Relaxed crystal structures

Mg2CdSeS2 (Cmc21), relaxed in HSEsol:
{"group": "Cmc2_1", "cell": {"a": 12.322, "b": 7.094, "c": 6.623}, "sites": [["Mg", "8b", 0.1737, 0.1603, 0], ["Cd", "4a", 0, 0.3208, 0.4837], ["Se", "4a", 0, 0.3224, 0.8807], ["S", "8b", 0.1725, 0.1609, 0.3691]]}

Mg12Cd5SnSe6S12 (Cm), relaxed in HSEsol:
{"group": "Cm", "cell": {"a": 21.362, "b": 12.547, "c": 9.662, "beta": 137.24}, "sites": [["Mg", "4b", 0.0534, 0.1794, 0], ["Mg", "4b", 0.3856, 0.1728, -0.0073], ["Mg", "4b", 0.7234, 0.1721, 0.0044], ["Mg", "4b", 0.1126, 0.1791, 0.5012], ["Mg", "4b", 0.4492, 0.1757, 0.4999], ["Mg", "4b", 0.783, 0.1653, 0.503], ["Sn", "2a", 0.2503, 0, 0.4382], ["Cd", "2a", 0.6017, 0, 0.4811], ["Cd", "2a", 0.9423, 0, 0.4965], ["Cd", "2a", 0.2235, 0, 0.9847], ["Cd", "2a", 0.5537, 0, 0.977], ["Cd", "2a", 0.8908, 0, 0.991], ["Se", "2a", 0.3976, 0, 0.8659], ["Se", "2a", 0.7367, 0, 0.8838], ["Se", "2a", 0.0748, 0, 0.9028], ["Se", "2a", 0.027, 0, 0.3928], ["Se", "2a", 0.3631, 0, 0.3861], ["Se", "2a", 0.6858, 0, 0.3772], ["S", "4b", 0.1724, 0.1971, 0.3674], ["S", "4b", 0.5098, 0.17, 0.3654], ["S", "4b", 0.8495, 0.1699, 0.3782], ["S", "4b", 0.2374, 0.1732, 0.8739], ["S", "4b", 0.5722, 0.1716, 0.8709], ["S", "4b", 0.9044, 0.1709, 0.8741]]}

Mg12Cd5InSe6S12 (Cm), relaxed in HSEsol:
{"group": "Cm", "cell": {"a": 21.241, "b": 12.372, "c": 13.296, "beta": 89.53}, "sites": [["In", "2a", 0.0791, 0, 0.2691], ["In", "2a", 0.4413, 0, 0.7421], ["Mg", "4b", 0.0525, 0.1731, 0.988], ["Mg", "4b", 0.3843, 0.175, 0.0022], ["Mg", "4b", 0.7194, 0.1731, 0.0017], ["Mg", "4b", 0.0531, 0.1768, 0.505], ["Mg", "4b", 0.3875, 0.175, 0.4961], ["Mg", "4b", 0.7205, 0.1747, 0.4981], ["Mg", "4b", 0.2745, 0.1668, 0.2473], ["Mg", "4b", 0.6122, 0.174, 0.2458], ["Mg", "4b", 0.9465, 0.1782, 0.245], ["Mg", "4b", 0.279, 0.1749, 0.757], ["Mg", "4b", 0.6144, 0.1724, 0.7503], ["Mg", "4b", 0.945, 0.1719, 0.7511], ["Cd", "2a", 0.4383, 0, 0.2413], ["Cd", "2a", 0.7739, 0, 0.2421], ["Cd", "2a", 0.1082, 0, 0.7143], ["Cd", "2a", 0.7739, 0, 0.7419], ["Cd", "2a", 0.2343, 0, 0.4995], ["Cd", "2a", 0.5607, 0, 0.4817], ["Cd", "2a", 0.8944, 0, 0.4855], ["Cd", "2a", 0.2179, 0, 0.999], ["Cd", "2a", 0.5617, 0, 0.9963], ["Cd", "2a", 0.8918, 0, 0.9944], ["Se", "2a", 0.1124, 0, 0.4956], ["Se", "2a", 0.4407, 0, 0.4405], ["Se", "2a", 0.7744, 0, 0.4404], ["Se", "2a", 0.1048, 0, 0.9218], ["Se", "2a", 0.4409, 0, 0.9365], ["Se", "2a", 0.7734, 0, 0.9394], ["Se", "2a", 0.2117, 0, 0.1963], ["Se", "2a", 0.5576, 0, 0.1922], ["Se", "2a", 0.8935, 0, 0.1915], ["Se", "2a", 0.233, 0, 0.6977], ["Se", "2a", 0.5576, 0, 0.6848], ["Se", "2a", 0.8924, 0, 0.6849], ["S", "4b", 0.0485, 0.1921, 0.167], ["S", "4b", 0.383, 0.1692, 0.1849], ["S", "4b", 0.7206, 0.1715, 0.1851], ["S", "4b", 0.0509, 0.1818, 0.6889], ["S", "4b", 0.388, 0.1677, 0.6849], ["S", "4b", 0.7217, 0.1728, 0.6831], ["S", "4b", 0.2808, 0.1728, 0.4328], ["S", "4b", 0.6135, 0.1738, 0.4319], ["S", "4b", 0.9479, 0.1732, 0.4314], ["S", "4b", 0.2773, 0.1701, 0.9396], ["S", "4b", 0.6135, 0.1693, 0.9317], ["S", "4b", 0.9424, 0.173, 0.9327]]}

Mg12Cd5GaSe6S12 (Cm), relaxed in HSEsol:
{"group": "Cm", "cell": {"a": 21.201, "b": 12.326, "c": 13.26, "beta": 89.63}, "sites": [["Ga", "2a", 0.085, 0, 0.2654], ["Ga", "2a", 0.441, 0, 0.7435], ["Mg", "4b", 0.0528, 0.1719, 0.9915], ["Mg", "4b", 0.3845, 0.1739, -0.0012], ["Mg", "4b", 0.7194, 0.1733, 0.0014], ["Mg", "4b", 0.0531, 0.1769, 0.5023], ["Mg", "4b", 0.3882, 0.1725, 0.4984], ["Mg", "4b", 0.7205, 0.1749, 0.4982], ["Mg", "4b", 0.2753, 0.1668, 0.2469], ["Mg", "4b", 0.6118, 0.1743, 0.2457], ["Mg", "4b", 0.9465, 0.1784, 0.2449], ["Mg", "4b", 0.2796, 0.1724, 0.7559], ["Mg", "4b", 0.6132, 0.1721, 0.7501], ["Mg", "4b", 0.9455, 0.1749, 0.7512], ["Cd", "2a", 0.4387, 0, 0.2387], ["Cd", "2a", 0.7737, 0, 0.2423], ["Cd", "2a", 0.1072, 0, 0.7135], ["Cd", "2a", 0.7741, 0, 0.7418], ["Cd", "2a", 0.2328, 0, 0.4954], ["Cd", "2a", 0.5595, 0, 0.486], ["Cd", "2a", 0.8943, 0, 0.4864], ["Cd", "2a", 0.2177, 0, 0.9993], ["Cd", "2a", 0.5607, 0, 0.9922], ["Cd", "2a", 0.892, 0, 0.9946], ["Se", "2a", 0.1112, 0, 0.4864], ["Se", "2a", 0.4409, 0, 0.4373], ["Se", "2a", 0.7744, 0, 0.4409], ["Se", "2a", 0.1048, 0, 0.9215], ["Se", "2a", 0.4407, 0, 0.9258], ["Se", "2a", 0.7734, 0, 0.9395], ["Se", "2a", 0.2119, 0, 0.1968], ["Se", "2a", 0.5577, 0, 0.1886], ["Se", "2a", 0.8933, 0, 0.192], ["Se", "2a", 0.2311, 0, 0.6942], ["Se", "2a", 0.5505, 0, 0.6895], ["Se", "2a", 0.893, 0, 0.6863], ["S", "4b", 0.0501, 0.1852, 0.1716], ["S", "4b", 0.3835, 0.1693, 0.1818], ["S", "4b", 0.7204, 0.1719, 0.1851], ["S", "4b", 0.051, 0.1811, 0.6864], ["S", "4b", 0.3911, 0.1566, 0.6887], ["S", "4b", 0.7214, 0.1733, 0.6837], ["S", "4b", 0.2817, 0.1732, 0.4331], ["S", "4b", 0.6133, 0.1719, 0.4324], ["S", "4b", 0.9471, 0.1741, 0.4319], ["S", "4b", 0.2771, 0.1698, 0.9384], ["S", "4b", 0.6132, 0.1706, 0.9318], ["S", "4b", 0.9432, 0.1729, 0.9329]]}

Mg11Cd6InSe6S12 (P1), relaxed in r2SCAN:
{"group": "P1", "cell": {"a": 12.45, "b": 12.42, "c": 15.248, "alpha": 114.04, "beta": 90.26, "gamma": 120.15}, "sites": [["In", "1a", 0.2547, 0.1054, 0.286], ["In", "1a", 0.6988, 0.0577, 0.7504], ["Mg", "1a", 0.2269, 0.1056, -0.0055], ["Mg", "1a", 0.5588, 0.7648, -0.003], ["Mg", "1a", 0.8977, 0.4475, 0.0054], ["Mg", "1a", 0.722, 0.1045, 0.4965], ["Mg", "1a", 0.0604, 0.7743, 0.5], ["Mg", "1a", 0.3978, 0.4489, 0.5098], ["Mg", "1a", 0.8819, 0.1081, 0.005], ["Mg", "1a", 0.2127, 0.7712, -0.0035], ["Mg", "1a", 0.5437, 0.4427, -0.0025], ["Mg", "1a", 0.3848, 0.1098, 0.511], ["Mg", "1a", 0.7093, 0.7683, 0.4966], ["Mg", "1a", 0.0457, 0.4385, 0.5002], ["Mg", "1a", 0.5379, 0.7254, 0.2482], ["Mg", "1a", 0.8718, 0.3958, 0.2539], ["Mg", "1a", 0.0369, 0.7259, 0.7492], ["Mg", "1a", 0.3566, 0.3692, 0.7174], ["Mg", "1a", 0.8598, 0.0577, 0.2497], ["Mg", "1a", 0.1908, 0.7252, 0.248], ["Mg", "1a", 0.524, 0.3973, 0.2478], ["Mg", "1a", 0.3582, 0.0614, 0.7547], ["Mg", "1a", 0.6959, 0.732, 0.7585], ["Mg", "1a", 0.0212, 0.3976, 0.7556], ["Cd", "1a", 0.1885, 0.3736, 0.2381], ["Cd", "1a", 0.5196, 0.033, 0.238], ["Cd", "1a", 0.859, 0.716, 0.2402], ["Cd", "1a", 0.695, 0.3908, 0.7527], ["Cd", "1a", 0.0236, 0.0414, 0.7479], ["Cd", "1a", 0.352, 0.7078, 0.7478], ["Cd", "1a", 0.0437, 0.113, 0.5036], ["Cd", "1a", 0.3836, 0.7698, 0.4811], ["Cd", "1a", 0.7195, 0.4436, 0.4887], ["Cd", "1a", 0.5544, 0.1171, 0.9996], ["Cd", "1a", 0.902, 0.7933, 1.0025], ["Cd", "1a", 0.23, 0.4498, 0.9884], ["Se", "1a", 0.2513, 0.5018, 0.4388], ["Se", "1a", 0.5823, 0.1712, 0.4385], ["Se", "1a", 0.917, 0.8379, 0.4407], ["Se", "1a", 0.76, 0.5174, 0.9484], ["Se", "1a", 0.0853, 0.1762, 0.9433], ["Se", "1a", 0.4244, 0.8441, 0.9434], ["Se", "1a", 0.9736, 0.9266, 0.1982], ["Se", "1a", 0.2909, 0.5795, 0.1889], ["Se", "1a", 0.6244, 0.2486, 0.1957], ["Se", "1a", 0.4502, 0.9048, 0.6855], ["Se", "1a", 0.7901, 0.5808, 0.6889], ["Se", "1a", 0.1098, 0.2458, 0.7031], ["S", "1a", 0.2948, 0.2422, 0.1719], ["S", "1a", 0.625, 0.8935, 0.1819], ["S", "1a", 0.9548, 0.5638, 0.1874], ["S", "1a", 0.7843, 0.23, 0.684], ["S", "1a", 0.1234, 0.8968, 0.6845], ["S", "1a", 0.4662, 0.5834, 0.6936], ["S", "1a", 0.9412, 0.2319, 0.1871], ["S", "1a", 0.2781, 0.8806, 0.1746], ["S", "1a", 0.6129, 0.5668, 0.1823], ["S", "1a", 0.4545, 0.23, 0.6942], ["S", "1a", 0.7737, 0.8947, 0.684], ["S", "1a", 0.1065, 0.5613, 0.6846], ["S", "1a", 0.2811, 0.2318, 0.5197], ["S", "1a", 0.5966, 0.8479, 0.4338], ["S", "1a", 0.9314, 0.5171, 0.4373], ["S", "1a", 0.7636, 0.1837, 0.9366], ["S", "1a", 0.099, 0.8485, 0.9314], ["S", "1a", 0.4268, 0.5062, 0.9203], ["S", "1a", 0.9139, 0.181, 0.4348], ["S", "1a", 0.2502, 0.8492, 0.4334], ["S", "1a", 0.5799, 0.5128, 0.4332], ["S", "1a", 0.4219, 0.1844, 0.9351], ["S", "1a", 0.7565, 0.8527, 0.9397], ["S", "1a", 0.0826, 0.5155, 0.9362]]}

Mg11Cd6SnSe6S12 (P1), relaxed in HSEsol:
{"group": "P1", "cell": {"a": 9.853, "b": 9.624, "c": 9.857, "alpha": 78.09, "beta": 78.05, "gamma": 77.95}, "sites": [["Sn", "1a", 0.2601, 0.3414, 0.925], ["Mg", "1a", 0.6069, 0.6259, 0.2712], ["Mg", "1a", 0.9399, 0.9505, 0.606], ["Mg", "1a", 0.2726, 0.9535, 0.2783], ["Mg", "1a", 0.611, 0.2738, 0.6187], ["Mg", "1a", 0.9353, 0.6139, 0.956], ["Mg", "1a", 0.8815, 0.2244, 0.8779], ["Mg", "1a", 0.2336, 0.5683, 0.2178], ["Mg", "1a", 0.5588, 0.8918, 0.5494], ["Mg", "1a", 0.8955, 0.8774, 0.2271], ["Mg", "1a", 0.2232, 0.2114, 0.5501], ["Mg", "1a", 0.5674, 0.5531, 0.9006], ["Cd", "1a", 0.9474, 0.2682, 0.2726], ["Cd", "1a", 0.284, 0.6091, 0.5953], ["Cd", "1a", 0.6035, 0.9506, 0.9341], ["Cd", "1a", 0.5559, 0.2182, 0.2369], ["Cd", "1a", 0.8757, 0.5534, 0.5547], ["Cd", "1a", 0.2058, 0.8954, 0.8846], ["Se", "1a", 0.0784, 0.4061, 0.3949], ["Se", "1a", 0.4095, 0.7332, 0.7398], ["Se", "1a", 0.7423, 0.0638, 0.071], ["Se", "1a", 0.3305, 1.0453, 0.0084], ["Se", "1a", 0.6825, 0.3574, 0.3593], ["Se", "1a", 0.012, 0.6792, 0.6878], ["S", "1a", 0.9783, 0.3512, 0.0125], ["S", "1a", 0.3516, 0.6958, 0.3351], ["S", "1a", 0.683, 0.0133, 0.671], ["S", "1a", 0.0167, 0.0008, 0.35], ["S", "1a", 0.3575, 0.3382, 0.6475], ["S", "1a", 0.6813, 0.6856, 0.0166], ["S", "1a", 0.4221, 0.4182, 0.0878], ["S", "1a", 0.7312, 0.7429, 0.3981], ["S", "1a", 0.0589, 0.0787, 0.7257], ["S", "1a", 0.3992, 0.06, 0.4068], ["S", "1a", 0.7245, 0.401, 0.7416], ["S", "1a", 0.069, 0.7301, 0.0734]]}

Mg16Cd7SnSe8S16 (Pm), relaxed in HSEsol:
{"group": "Pm", "cell": {"a": 9.712, "b": 12.45, "c": 9.695, "beta": 94.68}, "sites": [["Sn", "1a", 0.3782, 0, 0.0578], ["Mg", "2c", 0.0766, 0.1789, 0.9213], ["Mg", "2c", 0.5779, 0.1728, 0.4169], ["Mg", "2c", 0.329, 0.3269, 0.6691], ["Mg", "2c", 0.8296, 0.3272, 0.1692], ["Mg", "2c", 0.1637, 0.1775, 0.3356], ["Mg", "2c", 0.6743, 0.1777, 0.8238], ["Mg", "2c", 0.4212, 0.3312, 0.0808], ["Mg", "2c", 0.9171, 0.329, 0.5792], ["Cd", "1a", 0.9063, 0, 0.5855], ["Cd", "1b", 0.6487, 0.5, 0.8325], ["Cd", "1b", 0.1523, 0.5, 0.3293], ["Cd", "1a", 0.3335, 0, 0.6505], ["Cd", "1a", 0.8284, 0, 0.1511], ["Cd", "1b", 0.5801, 0.5, 0.4018], ["Cd", "1b", 0.0807, 0.5, 0.9007], ["Se", "1a", 0.5932, 0, 0.2706], ["Se", "1a", 0.1088, 0, 0.789], ["Se", "1b", 0.8522, 0.5, 0.0292], ["Se", "1b", 0.3521, 0.5, 0.53], ["Se", "1a", 0.0293, 0, 0.3526], ["Se", "1a", 0.5483, 0, 0.8336], ["Se", "1b", 0.2793, 0.5, 0.1013], ["Se", "1b", 0.7765, 0.5, 0.6049], ["S", "2c", 0.2535, 0.193, 0.112], ["S", "2c", 0.7692, 0.1726, 0.5989], ["S", "2c", 0.5157, 0.3269, 0.8545], ["S", "2c", 0.0126, 0.3311, 0.3566], ["S", "2c", 0.3541, 0.1729, 0.5166], ["S", "2c", 0.8523, 0.1728, 0.0166], ["S", "2c", 0.6056, 0.328, 0.2669], ["S", "2c", 0.1034, 0.3285, 0.7638]]}

Mg16Cd7GeSe8S16 (Pm), relaxed in HSEsol:
{"group": "Pm", "cell": {"a": 9.692, "b": 12.401, "c": 9.679, "beta": 94.67}, "sites": [["Ge", "1a", 0.3851, 0, 0.064], ["Mg", "2c", 0.0807, 0.1769, 0.9233], ["Mg", "2c", 0.5755, 0.1721, 0.4142], ["Mg", "2c", 0.3288, 0.3263, 0.6691], ["Mg", "2c", 0.83, 0.3267, 0.1691], ["Mg", "2c", 0.1658, 0.1752, 0.3333], ["Mg", "2c", 0.6729, 0.1763, 0.8249], ["Mg", "2c", 0.4212, 0.3296, 0.0801], ["Mg", "2c", 0.9171, 0.3266, 0.5788], ["Cd", "1a", 0.9064, 0, 0.5851], ["Cd", "1b", 0.6496, 0.5, 0.8311], ["Cd", "1b", 0.152, 0.5, 0.3293], ["Cd", "1a", 0.3346, 0, 0.6552], ["Cd", "1a", 0.8259, 0, 0.1486], ["Cd", "1b", 0.5806, 0.5, 0.4023], ["Cd", "1b", 0.08, 0.5, 0.8996], ["Se", "1a", 0.5864, 0, 0.2628], ["Se", "1a", 0.1073, 0, 0.7875], ["Se", "1b", 0.8523, 0.5, 0.0292], ["Se", "1b", 0.3521, 0.5, 0.53], ["Se", "1a", 0.0261, 0, 0.3509], ["Se", "1a", 0.5419, 0, 0.8479], ["Se", "1b", 0.2792, 0.5, 0.1008], ["Se", "1b", 0.779, 0.5, 0.6039], ["S", "2c", 0.2629, 0.1833, 0.1112], ["S", "2c", 0.7654, 0.1712, 0.5982], ["S", "2c", 0.5158, 0.3269, 0.8539], ["S", "2c", 0.0143, 0.3293, 0.3557], ["S", "2c", 0.3539, 0.1717, 0.5172], ["S", "2c", 0.8542, 0.1731, 0.0153], ["S", "2c", 0.6059, 0.328, 0.2663], ["S", "2c", 0.1033, 0.3272, 0.7645]]}

Mg16Cd7SnSe8S16 (P1), relaxed in HSEsol:
{"group": "P1", "cell": {"a": 9.723, "b": 12.268, "c": 9.798, "alpha": 89.98, "beta": 93.92, "gamma": 91.2}, "sites": [["Sn", "1a", 0.1919, 0.2069, 0.3236], ["Mg", "1a", 0.4111, 0.9935, 0.0784], ["Mg", "1a", 0.077, 0.1711, 0.9072], ["Mg", "1a", 0.0836, 0.8251, 0.9223], ["Mg", "1a", 0.5868, 0.1713, 0.4246], ["Mg", "1a", 0.5818, 0.8265, 0.4184], ["Mg", "1a", 0.3349, 0.326, 0.6765], ["Mg", "1a", 0.3296, 0.6714, 0.6674], ["Mg", "1a", 0.813, 0.3317, 0.1624], ["Mg", "1a", 0.8302, 0.6773, 0.1725], ["Mg", "1a", 0.1752, 0.8366, 0.3292], ["Mg", "1a", 0.6686, 0.174, 0.8281], ["Mg", "1a", 0.6781, 0.8247, 0.8293], ["Mg", "1a", 0.4155, 0.3232, 0.0745], ["Mg", "1a", 0.4183, 0.6719, 0.0804], ["Mg", "1a", 0.9125, 0.3348, 0.5861], ["Mg", "1a", 0.9214, 0.6777, 0.5801], ["Cd", "1a", 0.9086, 0.0029, 0.574], ["Cd", "1a", 0.6515, 0.5073, 0.8325], ["Cd", "1a", 0.1429, 0.508, 0.3316], ["Cd", "1a", 0.3406, 0.9905, 0.668], ["Cd", "1a", 0.8331, 0.0057, 0.149], ["Cd", "1a", 0.5768, 0.499, 0.4011], ["Cd", "1a", 0.0809, 0.5, 0.9027], ["Se", "1a", 0.6023, 0.0006, 0.2752], ["Se", "1a", 0.1011, -0.0051, 0.7736], ["Se", "1a", 0.8504, 0.5063, 0.0269], ["Se", "1a", 0.3455, 0.497, 0.5256], ["Se", "1a", 0.0387, 0.016, 0.3451], ["Se", "1a", 0.5395, -0.006, 0.8614], ["Se", "1a", 0.2739, 0.4958, 0.1046], ["Se", "1a", 0.7711, 0.5061, 0.6025], ["S", "1a", 0.2759, 0.1567, 0.0691], ["S", "1a", 0.27, 0.8286, 0.1047], ["S", "1a", 0.7702, 0.1716, 0.6069], ["S", "1a", 0.7668, 0.8298, 0.6011], ["S", "1a", 0.5203, 0.3303, 0.8566], ["S", "1a", 0.5111, 0.6751, 0.8543], ["S", "1a", 0.9801, 0.3483, 0.3555], ["S", "1a", 0.015, 0.6836, 0.3551], ["S", "1a", 0.374, 0.1647, 0.5412], ["S", "1a", 0.3565, 0.8266, 0.5145], ["S", "1a", 0.8554, 0.1782, 0.0116], ["S", "1a", 0.8585, 0.8303, 0.0173], ["S", "1a", 0.5911, 0.3249, 0.265], ["S", "1a", 0.6028, 0.6722, 0.2638], ["S", "1a", 0.1039, 0.33, 0.7612], ["S", "1a", 0.1048, 0.6727, 0.7649]]}
